Relaxed structures: R-3m Pt2Te3(0001) on P212121 BaGeO3(001)

9 cells of Pt2Te3(0001) on 5 of BaGeO3(001), with [41-50] along [2-10]; the film is strained by +3.0% and +1.2% in the plane and −2.7% along its normal. The learned potential PET-MAD placed the film on the substrate, for up to three pairs of terminations. DFT then relaxed up to 6 Å on each side of the interface, with the rest of the substrate held and the rest of the film rigid, and the same atoms of each slab alone.

The interface (30 Ba, 30 Ge, 90 O, 36 Pt and 54 Te atoms), relaxed in r2SCAN+rVV10:
240
Lattice="-9.1875 5.7 0 -4.5937 -11.4001 0 0 0 48" pbc="T T F"
O -12.703 -6.161 6.962
O -8.109 -6.161 6.962
O -3.515 -6.161 6.962
O -8.109 -0.461 6.962
O -3.515 -0.461 6.962
Ba -5.884 -10.392 7.365
Ba -10.478 -4.692 7.365
Ba -5.884 -4.692 7.365
Ba -10.478 1.008 7.365
Ba -5.884 1.008 7.365
O -8.113 -9.102 7.893
O -12.706 -3.402 7.893
O -8.113 -3.402 7.893
O -3.519 -3.402 7.893
O -8.113 2.298 7.893
Ge -8.403 -7.415 8.076
Ge -3.809 -7.415 8.076
Ge -8.403 -1.715 8.076
Ge -3.809 -1.715 8.076
Ge -8.403 3.985 8.076
O -10.2 -7.389 8.415
O -5.606 -7.389 8.415
O -10.2 -1.689 8.415
O -5.606 -1.689 8.415
O -1.013 -1.689 8.415
O -7.906 -6.975 9.777
O -3.312 -6.975 9.777
O -7.906 -1.275 9.777
O -3.312 -1.275 9.777
O -7.906 4.425 9.777
Ge -10.722 -6.839 10.044
Ge -6.128 -6.839 10.044
Ge -10.722 -1.139 10.044
Ge -6.128 -1.139 10.044
Ge -1.535 -1.139 10.044
O -10.428 -5.133 10.129
O -5.834 -5.133 10.129
O -10.428 0.567 10.129
O -5.834 0.567 10.129
O -1.24 0.567 10.129
Ba -12.784 -3.903 10.849
Ba -8.19 -3.904 10.849
Ba -3.597 -3.904 10.849
Ba -8.19 1.796 10.849
Ba -3.597 1.796 10.849
O -5.782 -7.905 11.349
O -10.376 -2.204 11.349
O -5.782 -2.204 11.349
O -1.189 -2.204 11.349
O -5.782 3.496 11.349
O -12.611 -5.056 13.223
O -8.018 -5.056 13.223
O -3.424 -5.056 13.223
O -8.018 0.644 13.223
O -3.424 0.644 13.223
Ba -10.227 -6.735 13.699
Ba -5.633 -6.735 13.699
Ba -10.227 -1.035 13.699
Ba -5.633 -1.035 13.699
Ba -1.04 -1.035 13.699
O -7.992 -7.952 14.354
O -3.398 -7.952 14.354
O -7.992 -2.251 14.354
O -3.398 -2.251 14.354
O -7.992 3.449 14.354
Ge -12.293 -3.946 14.502
Ge -7.7 -3.947 14.502
Ge -3.106 -3.946 14.502
Ge -7.7 1.753 14.502
Ge -3.106 1.754 14.502
O -5.915 -9.752 14.82
O -10.509 -4.052 14.82
O -5.915 -4.052 14.82
O -10.509 1.648 14.82
O -5.915 1.648 14.82
O -12.806 -4.498 16.145
O -8.212 -4.498 16.145
O -3.618 -4.498 16.145
O -8.212 1.202 16.145
O -3.618 1.202 16.145
Ge -5.403 -10.304 16.462
Ge -9.997 -4.604 16.462
Ge -5.403 -4.604 16.462
Ge -9.997 1.096 16.462
Ge -5.403 1.097 16.462
O -10.289 -6.299 16.611
O -5.695 -6.299 16.611
O -10.289 -0.599 16.611
O -5.695 -0.599 16.611
O -1.101 -0.599 16.611
Ba -7.93 -7.515 17.265
Ba -3.337 -7.515 17.265
Ba -7.93 -1.815 17.265
Ba -3.337 -1.815 17.265
Ba -7.93 3.885 17.265
O -5.721 -9.194 17.742
O -10.315 -3.494 17.742
O -5.721 -3.494 17.742
O -10.315 2.206 17.742
O -5.721 2.206 17.742
O -12.709 -6.36 19.624
O -8.097 -6.352 19.613
O -3.484 -6.352 19.616
O -8.08 -0.659 19.627
O -3.508 -0.664 19.633
Ba -5.894 -10.38 20.093
Ba -10.477 -4.678 20.093
Ba -5.887 -4.678 20.099
Ba -10.496 1.02 20.104
Ba -5.907 1.02 20.099
O -8.131 -9.147 20.788
O -12.718 -3.451 20.783
O -8.123 -3.45 20.806
O -3.538 -3.445 20.832
O -8.137 2.256 20.82
Ge -8.427 -7.444 20.899
Ge -3.822 -7.449 20.897
Ge -8.42 -1.75 20.914
Ge -3.842 -1.745 20.928
Ge -8.442 3.957 20.918
O -10.206 -7.344 21.192
O -5.603 -7.338 21.169
O -10.199 -1.631 21.19
O -5.617 -1.625 21.227
O -1.029 -1.636 21.231
O -7.894 -6.906 22.532
O -3.302 -6.918 22.537
O -7.907 4.512 22.545
O -7.912 -1.211 22.556
O -3.325 -1.189 22.562
Ge -6.095 -6.836 22.847
Ge -10.704 -6.826 22.863
O -5.815 -5.136 22.942
Ge -10.697 -1.149 22.872
Ge -6.124 -1.145 22.908
Ge -1.535 -1.13 22.904
O -10.414 -5.129 22.952
O -10.426 0.552 22.988
O -5.854 0.554 23.038
O -1.25 0.566 23.014
Ba -12.778 -3.929 23.53
Ba -3.622 1.791 23.52
Ba -8.17 -3.92 23.575
Ba -3.593 -3.892 23.602
Ba -8.216 1.816 23.567
O -5.764 -8.03 24.018
O -10.37 -2.357 24.035
O -5.811 -2.349 24.083
O -1.235 -2.318 24.097
O -5.802 3.393 24.054
Te -3.855 -1.195 26.635
Te -8.958 5.108 26.633
Te -6.899 -8.817 26.746
Te -9.479 -5.69 26.658
Te -5.398 -5.07 26.668
Te -12.033 -2.444 26.721
Te -7.948 -1.81 26.67
Te -10.473 1.265 26.663
Te -6.359 1.909 26.702
Pt -9.127 -7.998 28.037
Pt -11.691 -4.825 27.992
Pt -7.613 -4.19 27.975
Pt -3.521 -3.565 27.959
Pt -10.146 -1.02 28.038
Pt -6.057 -0.402 28.026
Pt -1.98 0.229 28.015
Pt -8.613 2.764 27.974
Pt -5.047 -7.354 28.062
Te -4.693 -9.706 29.35
Te -11.375 -7.157 29.331
Te -9.804 -3.366 29.332
Te -5.725 -2.748 29.314
Te -1.652 -2.115 29.307
Te -8.271 0.445 29.342
Te -7.293 -6.504 29.363
Te -3.186 -5.87 29.356
Te -4.181 1.058 29.351
Te -6.923 -8.845 31.947
Te -9.475 -5.679 31.947
Te -5.392 -5.045 31.947
Te -12.027 -2.512 31.947
Te -7.944 -1.879 31.947
Te -3.86 -1.245 31.947
Te -10.496 1.288 31.947
Te -6.412 1.922 31.947
Te -8.965 5.088 31.947
Pt -9.14 -8.017 33.101
Pt -5.057 -7.384 33.101
Pt -11.693 -4.851 33.101
Pt -7.609 -4.217 33.101
Pt -3.526 -3.584 33.101
Pt -10.161 -1.051 33.101
Pt -6.078 -0.417 33.101
Pt -1.995 0.216 33.101
Pt -8.63 2.749 33.101
Pt -4.722 -9.718 34.536
Pt -11.357 -7.184 34.536
Pt -7.274 -6.551 34.536
Pt -3.19 -5.918 34.536
Pt -9.826 -3.384 34.536
Pt -5.743 -2.751 34.536
Pt -1.659 -2.118 34.536
Pt -8.295 0.416 34.536
Pt -4.211 1.049 34.536
Te -6.939 -8.888 35.69
Te -9.491 -5.722 35.69
Te -5.407 -5.088 35.69
Te -12.043 -2.555 35.69
Te -7.959 -1.922 35.69
Te -3.876 -1.288 35.69
Te -10.511 1.245 35.69
Te -6.428 1.878 35.69
Te -8.98 5.045 35.69
Te -9.152 -8.046 38.347
Te -5.069 -7.412 38.347
Te -11.704 -4.879 38.347
Te -7.621 -4.246 38.347
Te -3.537 -3.613 38.347
Te -10.173 -1.079 38.347
Te -6.089 -0.446 38.347
Te -2.006 0.188 38.347
Te -8.641 2.721 38.347
Pt -4.732 -9.746 39.681
Pt -7.284 -6.579 39.681
Pt -3.201 -5.946 39.681
Pt -9.836 -3.413 39.681
Pt -5.753 -2.779 39.681
Pt -1.67 -2.146 39.681
Pt -8.305 0.388 39.681
Pt -4.222 1.021 39.681
Pt -6.774 4.188 39.681
Te -6.95 -8.914 41.029
Te -9.502 -5.747 41.029
Te -5.419 -5.114 41.029
Te -12.054 -2.58 41.029
Te -7.971 -1.947 41.029
Te -3.887 -1.313 41.029
Te -10.523 1.22 41.029
Te -6.44 1.853 41.029
Te -8.992 5.02 41.029

The strained slab of R-3m Pt2Te3(0001) alone (36 Pt and 54 Te atoms), relaxed in r2SCAN+rVV10:
90
Lattice="-9.1875 5.7 0 -4.5937 -11.4001 0 0 0 28" pbc="T T F"
Te -6.926 -8.838 6.825
Te -9.478 -5.671 6.825
Te -5.394 -5.038 6.825
Te -12.03 -2.505 6.825
Te -7.947 -1.871 6.825
Te -3.863 -1.238 6.825
Te -10.499 1.295 6.825
Te -6.415 1.929 6.825
Te -8.967 5.095 6.825
Pt -9.14 -8.005 8.161
Pt -5.057 -7.371 8.161
Pt -11.693 -4.838 8.161
Pt -7.609 -4.205 8.161
Pt -3.526 -3.571 8.161
Pt -10.161 -1.038 8.161
Pt -6.078 -0.405 8.161
Pt -1.995 0.229 8.161
Pt -8.63 2.762 8.161
Te -4.721 -9.704 9.492
Te -11.356 -7.171 9.492
Te -7.273 -6.538 9.492
Te -3.189 -5.904 9.492
Te -9.825 -3.371 9.492
Te -5.741 -2.737 9.492
Te -1.658 -2.104 9.492
Te -8.293 0.429 9.492
Te -4.21 1.062 9.492
Te -6.933 -8.86 12.129
Te -9.485 -5.693 12.129
Te -5.402 -5.06 12.129
Te -12.038 -2.527 12.129
Te -7.954 -1.893 12.129
Te -3.871 -1.26 12.129
Te -10.506 1.273 12.129
Te -6.423 1.907 12.129
Te -8.975 5.073 12.129
Pt -9.151 -8.032 13.282
Pt -5.068 -7.399 13.282
Pt -11.703 -4.866 13.282
Pt -7.62 -4.232 13.282
Pt -3.536 -3.599 13.282
Pt -10.172 -1.066 13.282
Pt -6.088 -0.432 13.282
Pt -2.005 0.201 13.282
Pt -8.641 2.734 13.282
Pt -4.732 -9.733 14.718
Pt -7.284 -6.566 14.718
Pt -3.201 -5.932 14.718
Pt -9.836 -3.399 14.718
Pt -5.753 -2.766 14.718
Pt -1.67 -2.132 14.718
Pt -8.305 0.401 14.718
Pt -4.222 1.034 14.718
Pt -6.774 4.201 14.718
Te -6.949 -8.903 15.871
Te -9.501 -5.737 15.871
Te -5.418 -5.103 15.871
Te -12.053 -2.57 15.871
Te -7.97 -1.937 15.871
Te -3.887 -1.303 15.871
Te -10.522 1.23 15.871
Te -6.439 1.863 15.871
Te -8.991 5.03 15.871
Te -9.162 -8.061 18.529
Te -5.079 -7.427 18.529
Te -11.714 -4.894 18.529
Te -7.631 -4.261 18.529
Te -3.548 -3.627 18.529
Te -10.183 -1.094 18.529
Te -6.1 -0.461 18.529
Te -2.017 0.173 18.529
Te -8.652 2.706 18.529
Pt -4.743 -9.761 19.863
Pt -7.295 -6.594 19.863
Pt -3.211 -5.961 19.863
Pt -9.847 -3.427 19.863
Pt -5.763 -2.794 19.863
Pt -1.68 -2.161 19.863
Pt -8.316 0.373 19.863
Pt -4.232 1.006 19.863
Pt -6.784 4.173 19.863
Te -6.96 -8.928 21.21
Te -9.512 -5.762 21.21
Te -5.429 -5.128 21.21
Te -12.065 -2.595 21.21
Te -7.981 -1.962 21.21
Te -3.898 -1.328 21.21
Te -10.533 1.205 21.21
Te -6.45 1.838 21.21
Te -9.002 5.005 21.21
